Relaxed structures: IrGe2

In IrGe2, one Ge atom in 16 was replaced by Si, Ga or Sb. All runs used one cell of 24 atoms, in which the atoms and the lattice relaxed.

IrGe2 (Fm-3m), relaxed in GAM (VASP):
{"group": "Fm-3m", "cell": {"a": 5.971}, "sites": [["Ge", "8c", 0.25, 0.25, 0.25], ["Ir", "4a", 0, 0, 0]]}

IrGe2 (Fm-3m), relaxed in r2SCAN+SOC (our DFT code):
{"group": "Fm-3m", "cell": {"a": 5.916}, "sites": [["Ge", "8c", 0.25, 0.25, 0.25], ["Ir", "4a", 0, 0, 0]]}

Si substituting for Ge in IrGe2 (Fm-3m), 1 in 16, relaxed in r2SCAN (our DFT code):
{"group": "F-43m", "cell": {"a": 11.81}, "sites": [["Ge", "4b", 0, 0, 0.5], ["Ge", "4c", 0.25, 0.25, 0.25], ["Ge", "4d", 0.25, 0.25, 0.75], ["Ge", "24f", 0, 0, 0.2488], ["Ge", "24g", 0, 0.25, 0.25], ["Ir", "16e", 0.1216, 0.1216, 0.1216], ["Ir", "16e", 0.1239, 0.1239, 0.6239], ["Si", "4a", 0, 0, 0]]}

Si substituting for Ge in IrGe2 (Fm-3m), 1 in 16, relaxed in PBEsol (our DFT code):
{"group": "F-43m", "cell": {"a": 11.786}, "sites": [["Ge", "4b", 0, 0, 0.5], ["Ge", "4c", 0.25, 0.25, 0.25], ["Ge", "4d", 0.25, 0.25, 0.75], ["Ge", "24f", 0, 0, 0.249], ["Ge", "24g", 0.0001, 0.25, 0.25], ["Ir", "16e", 0.1217, 0.1217, 0.1217], ["Ir", "16e", 0.124, 0.124, 0.624], ["Si", "4a", 0, 0, 0]]}

Si substituting for Ge in IrGe2 (Fm-3m), 1 in 16, relaxed in GAM (VASP):
{"group": "F-43m", "cell": {"a": 11.898}, "sites": [["Ge", "4b", 0, 0, 0.5], ["Ge", "4c", 0.25, 0.25, 0.25], ["Ge", "4d", 0.25, 0.25, 0.75], ["Ge", "24f", 0, 0, 0.2482], ["Ge", "24g", 0, 0.25, 0.25], ["Ir", "16e", 0.1213, 0.1213, 0.1213], ["Ir", "16e", 0.1239, 0.1239, 0.6239], ["Si", "4a", 0, 0, 0]]}

Si substituting for Ge in IrGe2 (Fm-3m), 1 in 16, relaxed in r2SCAN+SOC (our DFT code):
{"group": "F-43m", "cell": {"a": 11.804}, "sites": [["Ge", "4b", 0, 0, 0.5], ["Ge", "4c", 0.25, 0.25, 0.25], ["Ge", "4d", 0.25, 0.25, 0.75], ["Ge", "24f", 0, 0, 0.2488], ["Ge", "24g", 0, 0.25, 0.25], ["Ir", "16e", 0.1219, 0.1219, 0.1219], ["Ir", "16e", 0.1241, 0.1241, 0.6241], ["Si", "4a", 0, 0, 0]]}

Si substituting for Ge in IrGe2 (Fm-3m), 1 in 16, relaxed in HSE06 (our DFT code):
{"group": "F-43m", "cell": {"a": 11.781}, "sites": [["Ge", "4b", 0, 0, 0.5], ["Ge", "4c", 0.25, 0.25, 0.25], ["Ge", "4d", 0.25, 0.25, 0.75], ["Ge", "24f", 0, 0, 0.2489], ["Ge", "24g", 0.0001, 0.25, 0.25], ["Ir", "16e", 0.1217, 0.1217, 0.1217], ["Ir", "16e", 0.1239, 0.1239, 0.6239], ["Si", "4a", 0, 0, 0]]}

Ga substituting for Ge in IrGe2 (Fm-3m), 1 in 16, relaxed in r2SCAN (our DFT code):
{"group": "F-43m", "cell": {"a": 11.833}, "sites": [["Ga", "4a", 0, 0, 0], ["Ge", "4b", 0, 0, 0.5], ["Ge", "4c", 0.25, 0.25, 0.25], ["Ge", "4d", 0.25, 0.25, 0.75], ["Ge", "24f", 0, 0, 0.2482], ["Ge", "24g", 0.0007, 0.25, 0.75], ["Ir", "16e", 0.1248, 0.1248, 0.6248], ["Ir", "16e", 0.1263, 0.1263, 0.1263]]}

Ga substituting for Ge in IrGe2 (Fm-3m), 1 in 16, relaxed in PBEsol (our DFT code):
{"group": "F-43m", "cell": {"a": 11.809}, "sites": [["Ga", "4a", 0, 0, 0], ["Ge", "4b", 0, 0, 0.5], ["Ge", "4c", 0.25, 0.25, 0.25], ["Ge", "4d", 0.25, 0.25, 0.75], ["Ge", "24f", 0, 0, 0.2483], ["Ge", "24g", 0.0007, 0.25, 0.75], ["Ir", "16e", 0.1249, 0.1249, 0.6249], ["Ir", "16e", 0.1264, 0.1264, 0.1264]]}

Ga substituting for Ge in IrGe2 (Fm-3m), 1 in 16, relaxed in GAM (VASP):
{"group": "F-43m", "cell": {"a": 11.943}, "sites": [["Ga", "4a", 0, 0, 0], ["Ge", "4b", 0, 0, 0.5], ["Ge", "4c", 0.25, 0.25, 0.25], ["Ge", "4d", 0.25, 0.25, 0.75], ["Ge", "24f", 0, 0, 0.2489], ["Ge", "24g", 0.0007, 0.25, 0.75], ["Ir", "16e", 0.1248, 0.1248, 0.6248], ["Ir", "16e", 0.1264, 0.1264, 0.1264]]}

Ga substituting for Ge in IrGe2 (Fm-3m), 1 in 16, relaxed in r2SCAN+SOC (our DFT code):
{"group": "F-43m", "cell": {"a": 11.828}, "sites": [["Ga", "4a", 0, 0, 0], ["Ge", "4b", 0, 0, 0.5], ["Ge", "4c", 0.25, 0.25, 0.25], ["Ge", "4d", 0.25, 0.25, 0.75], ["Ge", "24f", 0, 0, 0.2482], ["Ge", "24g", 0.0007, 0.25, 0.75], ["Ir", "16e", 0.1248, 0.1248, 0.6248], ["Ir", "16e", 0.1264, 0.1264, 0.1264]]}

Ga substituting for Ge in IrGe2 (Fm-3m), 1 in 16, relaxed in HSE06 (our DFT code):
{"group": "F-43m", "cell": {"a": 11.801}, "sites": [["Ga", "4a", 0, 0, 0], ["Ge", "4b", 0, 0, 0.5], ["Ge", "4c", 0.25, 0.25, 0.25], ["Ge", "4d", 0.25, 0.25, 0.75], ["Ge", "24f", 0, 0, 0.2487], ["Ge", "24g", 0.0007, 0.25, 0.75], ["Ir", "16e", 0.125, 0.125, 0.625], ["Ir", "16e", 0.1266, 0.1266, 0.1266]]}

Sb substituting for Ge in IrGe2 (Fm-3m), 1 in 16, relaxed in r2SCAN (our DFT code):
{"group": "F-43m", "cell": {"a": 11.907}, "sites": [["Ge", "4b", 0, 0, 0.5], ["Ge", "4c", 0.25, 0.25, 0.25], ["Ge", "4d", 0.25, 0.25, 0.75], ["Ge", "24f", 0, 0, 0.2548], ["Ge", "24g", 0.0003, 0.25, 0.25], ["Ir", "16e", 0.1262, 0.1262, 0.6262], ["Ir", "16e", 0.128, 0.128, 0.128], ["Sb", "4a", 0, 0, 0]]}

Sb substituting for Ge in IrGe2 (Fm-3m), 1 in 16, relaxed in PBEsol (our DFT code):
{"group": "F-43m", "cell": {"a": 11.88}, "sites": [["Ge", "4b", 0, 0, 0.5], ["Ge", "4c", 0.25, 0.25, 0.25], ["Ge", "4d", 0.25, 0.25, 0.75], ["Ge", "24f", 0, 0, 0.2547], ["Ge", "24g", 0.0003, 0.25, 0.25], ["Ir", "16e", 0.1262, 0.1262, 0.6262], ["Ir", "16e", 0.128, 0.128, 0.128], ["Sb", "4a", 0, 0, 0]]}

Sb substituting for Ge in IrGe2 (Fm-3m), 1 in 16, relaxed in GAM (VASP):
{"group": "F-43m", "cell": {"a": 12.004}, "sites": [["Ge", "4b", 0, 0, 0.5], ["Ge", "4c", 0.25, 0.25, 0.25], ["Ge", "4d", 0.25, 0.25, 0.75], ["Ge", "24f", 0, 0, 0.254], ["Ge", "24g", 0.0002, 0.25, 0.25], ["Ir", "16e", 0.1259, 0.1259, 0.6259], ["Ir", "16e", 0.1272, 0.1272, 0.1272], ["Sb", "4a", 0, 0, 0]]}

Sb substituting for Ge in IrGe2 (Fm-3m), 1 in 16, relaxed in r2SCAN+SOC (our DFT code):
{"group": "F-43m", "cell": {"a": 11.9}, "sites": [["Ge", "4b", 0, 0, 0.5], ["Ge", "4c", 0.25, 0.25, 0.25], ["Ge", "4d", 0.25, 0.25, 0.75], ["Ge", "24f", 0, 0, 0.2548], ["Ge", "24g", 0.0003, 0.25, 0.25], ["Ir", "16e", 0.1259, 0.1259, 0.6259], ["Ir", "16e", 0.1277, 0.1277, 0.1277], ["Sb", "4a", 0, 0, 0]]}

Sb substituting for Ge in IrGe2 (Fm-3m), 1 in 16, relaxed in HSE06 (our DFT code):
{"group": "F-43m", "cell": {"a": 11.872}, "sites": [["Ge", "4b", 0, 0, 0.5], ["Ge", "4c", 0.25, 0.25, 0.25], ["Ge", "4d", 0.25, 0.25, 0.75], ["Ge", "24f", 0, 0, 0.2547], ["Ge", "24g", 0.0003, 0.25, 0.25], ["Ir", "16e", 0.1262, 0.1262, 0.6262], ["Ir", "16e", 0.1278, 0.1278, 0.1278], ["Sb", "4a", 0, 0, 0]]}
